Relaxed surfaces of CsK5Mg6F18 (P4/mmm)

Miller indices refer to the conventional cell with roughly a = 4.0 Å, c = 24.0 Å. A slab's termination, or an adsorbate's site, needn't be the most stable one. Unless it was free, the lattice is the bulk crystal's, which may come from another functional.

A (001) slab (1 Cs, 18 F, 5 K and 6 Mg atoms), relaxed in r2SCAN+rVV10 with the first 15 atoms held:
30
Lattice="3.9982 0 0 0 3.9982 0 0 0 38.2658" pbc="T T F"
F 1.999 0 14.298
F 0 1.999 14.298
Mg 1.999 1.999 14.295
K 0 0 16.269
F 1.999 1.999 16.267
F 1.999 0 18.238
F 0 1.999 18.238
Mg 1.999 1.999 18.238
K 0 0 20.209
F 1.999 1.999 20.209
F 1.999 0 22.179
F 0 1.999 22.179
Mg 1.999 1.999 22.18
K 0 0 24.149
F 1.999 1.999 24.151
Cs 0 0 8.037
F 1.999 1.999 8.355
F 1.999 0 10.349
F 0 1.999 10.349
Mg 1.999 1.999 10.344
K 0 0 12.32
F 1.999 1.999 12.32
F 1.999 0 26.13
F 0 1.999 26.13
Mg 1.999 1.999 26.12
F 1.999 1.999 28.092
K 0 0 28.156
Mg 1.999 1.999 30.024
F 1.999 0 30.129
F 0 1.999 30.129

A (100) slab (3 Cs, 54 F, 15 K and 18 Mg atoms), relaxed in r2SCAN+rVV10 with the first 30 atoms held:
90
Lattice="3.9982 0 0 0 24.0376 0 0 0 26.3756" pbc="T T F"
Cs 0 0 12.188
F 1.999 2.199 12.188
K 0 4.149 12.188
F 1.999 6.108 12.188
K 0 8.079 12.188
F 1.999 10.048 12.188
K 0 12.019 12.188
F 1.999 13.989 12.188
K 0 15.959 12.188
F 1.999 17.93 12.188
K 0 19.889 12.188
F 1.999 21.838 12.188
F 1.999 0 14.187
F 0 2.199 14.187
Mg 1.999 2.152 14.187
F 1.999 4.132 14.187
F 0 6.108 14.187
Mg 1.999 6.105 14.187
F 1.999 8.077 14.187
F 0 10.048 14.187
Mg 1.999 10.048 14.187
F 1.999 12.019 14.187
F 0 13.989 14.187
Mg 1.999 13.99 14.187
F 1.999 15.961 14.187
F 0 17.93 14.187
Mg 1.999 17.932 14.187
F 1.999 19.906 14.187
F 0 21.838 14.187
Mg 1.999 21.886 14.187
Cs 0 0 7.852
F 1.999 2.228 8.18
F 1.999 6.105 8.23
F 1.999 10.045 8.228
F 1.999 13.992 8.228
F 1.999 17.933 8.23
F 1.999 21.809 8.18
K 0 4.142 8.314
K 0 8.072 8.316
K 0 12.019 8.313
K 0 15.966 8.316
K 0 19.896 8.314
F 1.999 0 10.042
F 0 2.129 10.147
Mg 1.999 2.107 10.144
F 0 21.908 10.147
Mg 1.999 21.931 10.144
F 1.999 4.108 10.216
F 0 6.096 10.218
Mg 1.999 6.091 10.196
F 1.999 8.07 10.219
F 0 10.045 10.216
Mg 1.999 10.044 10.195
F 1.999 12.019 10.217
F 0 13.992 10.216
Mg 1.999 13.993 10.195
F 1.999 15.968 10.219
F 0 17.941 10.218
Mg 1.999 17.947 10.196
F 1.999 19.929 10.216
F 1.999 2.176 16.203
K 0 4.113 16.248
F 1.999 6.085 16.169
K 0 8.065 16.225
F 1.999 10.043 16.164
K 0 12.019 16.223
F 1.999 13.995 16.164
K 0 15.973 16.225
F 1.999 17.952 16.169
K 0 19.924 16.248
F 1.999 21.861 16.203
Cs 0 0 16.265
Mg 1.999 6.073 18.107
Mg 1.999 10.038 18.099
Mg 1.999 13.999 18.099
Mg 1.999 17.964 18.107
Mg 1.999 2.086 18.176
F 1.999 4.087 18.243
F 0 6.075 18.195
F 1.999 8.057 18.217
F 0 10.038 18.19
F 1.999 12.019 18.216
F 0 13.999 18.19
F 1.999 15.98 18.217
F 0 17.963 18.195
F 1.999 19.951 18.243
Mg 1.999 21.952 18.176
F 0 2.108 18.327
F 0 21.93 18.327
F 1.999 0 18.369

A (101) slab (3 Cs, 54 F, 15 K and 18 Mg atoms), relaxed in r2SCAN+rVV10 with the first 40 atoms held:
90
Lattice="3.9982 0 0 0 24.3678 0 0 0 29.8233" pbc="T T F"
Mg 1.999 1.139 12.487
F 0 1.185 12.495
F 1.999 13.144 12.457
F 1.999 3.092 12.812
K 0 15.087 12.781
F 0 5.041 13.136
Mg 1.999 5.038 13.136
F 1.999 17.031 13.104
K 0 18.963 13.425
F 1.999 6.983 13.459
F 1.999 20.886 13.745
F 0 8.928 13.783
Mg 1.999 8.928 13.783
F 1.999 10.872 14.106
Cs 0 23.056 14.106
F 0 12.816 14.429
Mg 1.999 12.816 14.429
F 1.999 0.857 14.467
K 0 2.781 14.787
F 1.999 14.76 14.753
F 1.999 4.713 15.108
F 0 16.703 15.076
Mg 1.999 16.705 15.076
K 0 6.657 15.432
F 1.999 18.652 15.4
F 0 20.558 15.717
Mg 1.999 20.605 15.725
F 1.999 8.6 15.755
K 0 10.544 16.078
F 1.999 22.728 16.078
F 0 0.529 16.439
Mg 1.999 0.483 16.431
F 1.999 12.488 16.401
K 0 14.431 16.725
F 1.999 2.435 16.756
F 1.999 16.375 17.048
F 0 4.385 17.08
Mg 1.999 4.382 17.08
F 1.999 6.327 17.403
K 0 18.307 17.369
F 1.999 0.296 7.905
Mg 1.999 2.029 8.619
F 0 2.092 8.621
F 1.999 3.944 8.861
F 0 5.839 9.241
Mg 1.999 5.808 9.304
F 1.999 7.747 9.486
Cs 0 23.646 9.514
Mg 1.999 9.635 9.93
F 0 9.659 9.863
F 1.999 11.588 10.106
F 1.999 1.501 10.547
F 0 13.52 10.482
Mg 1.999 13.49 10.553
K 0 3.489 10.819
F 1.999 15.45 10.76
F 0 17.394 11.128
F 1.999 5.436 11.213
Mg 1.999 17.354 11.197
F 1.999 19.325 11.411
K 0 7.36 11.465
F 0 21.264 11.632
F 1.999 9.297 11.845
Mg 1.999 21.232 11.847
F 1.999 23.239 11.933
K 0 11.224 12.094
F 0 8.271 17.703
Mg 1.999 8.267 17.721
F 1.999 20.351 17.762
F 1.999 10.209 18.018
F 0 12.145 18.346
Cs 0 22.572 18.336
F 1.999 0.264 18.382
Mg 1.999 12.136 18.365
K 0 2.196 18.635
F 1.999 14.072 18.656
F 1.999 4.064 19.028
F 0 16.002 18.993
Mg 1.999 15.979 19.015
F 1.999 17.907 19.187
K 0 6.028 19.275
F 0 19.957 19.615
F 1.999 7.955 19.668
Mg 1.999 19.712 19.671
K 0 9.89 19.913
F 1.999 11.819 20.309
K 0 13.753 20.566
F 1.999 15.684 20.953
K 0 17.632 21.332
F 1.999 19.355 21.501

A (113) slab (4 Cs, 72 F, 20 K and 24 Mg atoms), relaxed in r2SCAN+rVV10 with the first 45 atoms held:
120
Lattice="5.6544 0 0 2.8272 25.49 0 0 0 26.4748" pbc="T T F"
F 4.241 15.497 11.537
F 7.068 15.497 11.537
Mg 5.654 19.698 11.521
Mg 5.654 2.935 11.602
F 1.414 7.124 11.581
F 4.241 7.124 11.581
Mg 2.827 11.311 11.559
F 4.241 24.271 11.635
F 7.068 24.271 11.635
F 2.827 13.17 12.215
K 5.654 13.168 12.215
Cs 2.827 21.727 12.237
F 5.654 21.727 12.237
K 2.827 4.796 12.259
F 5.654 4.795 12.258
F 4.241 19.183 12.838
F 7.068 19.183 12.838
F 1.414 2.467 12.936
F 4.241 2.467 12.936
Mg 5.654 6.653 12.914
F 1.414 10.84 12.892
F 4.241 10.84 12.892
Mg 2.827 15.029 12.871
Mg 5.654 23.756 12.953
F 2.827 16.89 13.528
K 5.654 16.874 13.522
F 2.827 0.133 13.611
K 5.654 0.15 13.617
K 2.827 8.512 13.57
F 5.654 8.512 13.57
F 1.414 6.183 14.247
F 4.241 6.183 14.247
Mg 5.654 10.37 14.225
F 4.241 14.556 14.203
F 7.068 14.556 14.203
Mg 2.827 18.757 14.187
Mg 2.827 1.994 14.268
F 4.241 23.331 14.301
F 7.068 23.331 14.301
F 2.827 3.854 14.924
K 5.654 3.855 14.925
K 2.827 12.228 14.881
F 5.654 12.229 14.881
F 2.827 20.786 14.903
Cs 5.654 20.786 14.903
F 5.227 11.493 7.55
F 7.895 20.333 7.504
F 2.441 3.092 7.599
K 2.992 10.049 8.072
K 5.853 18.529 8.131
K 5.803 1.743 8.192
Cs 5.695 23.042 8.571
F 4.253 8.143 9.039
F 1.476 8.19 9.01
F 7.085 16.547 8.998
F 4.31 16.593 8.96
F 4.221 25.263 9.045
F 7.164 25.301 9.009
Mg 5.634 12.294 9.117
Mg 2.811 3.914 9.165
Mg 2.775 20.866 9.154
K 2.863 14.537 9.405
F 2.84 5.734 9.546
K 5.687 6.137 9.461
F 5.671 14.117 9.496
F 2.852 22.73 9.471
F 4.307 20.136 9.993
F 4.346 3.379 10.107
F 1.509 11.741 10.064
Mg 2.841 7.649 10.23
Mg 5.669 16.035 10.182
F 7.031 20.13 10.173
F 1.411 3.391 10.285
F 4.244 11.762 10.251
Mg 2.84 24.727 10.276
K 2.85 17.758 10.835
K 2.846 0.926 10.9
K 5.675 9.362 10.871
F 5.658 17.862 10.941
F 5.664 1.101 11.004
F 2.841 9.471 10.996
F 1.492 9.963 15.41
F 7.059 18.263 15.392
F 4.318 1.597 15.466
Mg 2.848 5.71 15.611
F 4.314 9.831 15.642
Mg 5.638 14.107 15.57
F 4.21 18.218 15.578
F 1.486 1.429 15.679
Mg 2.838 22.753 15.676
F 2.927 7.586 16.215
K 5.707 7.584 16.204
K 2.775 16.017 16.182
F 5.577 15.985 16.19
F 2.904 24.654 16.279
K 5.704 24.655 16.288
Mg 5.796 17.861 16.75
Mg 5.543 1.027 16.807
F 4.349 5.196 16.794
Mg 2.71 9.429 16.769
F 7.134 13.59 16.75
F 1.473 5.28 17.042
F 4.266 13.66 17.014
F 7.075 22.252 17.016
F 4.226 22.312 17.056
F 5.952 2.791 17.592
F 3.091 11.187 17.551
F 5.454 19.619 17.596
F 1.293 9.055 17.949
F 4.139 0.67 18.006
Mg 5.649 4.617 18.036
Mg 2.775 13.013 17.99
F 7.116 17.428 18.032
Mg 5.637 21.493 17.996
K 3.008 2.905 18.113
K 5.803 11.296 18.068
Cs 2.659 19.65 19.301
F 4.642 4.445 19.515
F 1.788 12.836 19.483
F 5.885 21.276 19.774
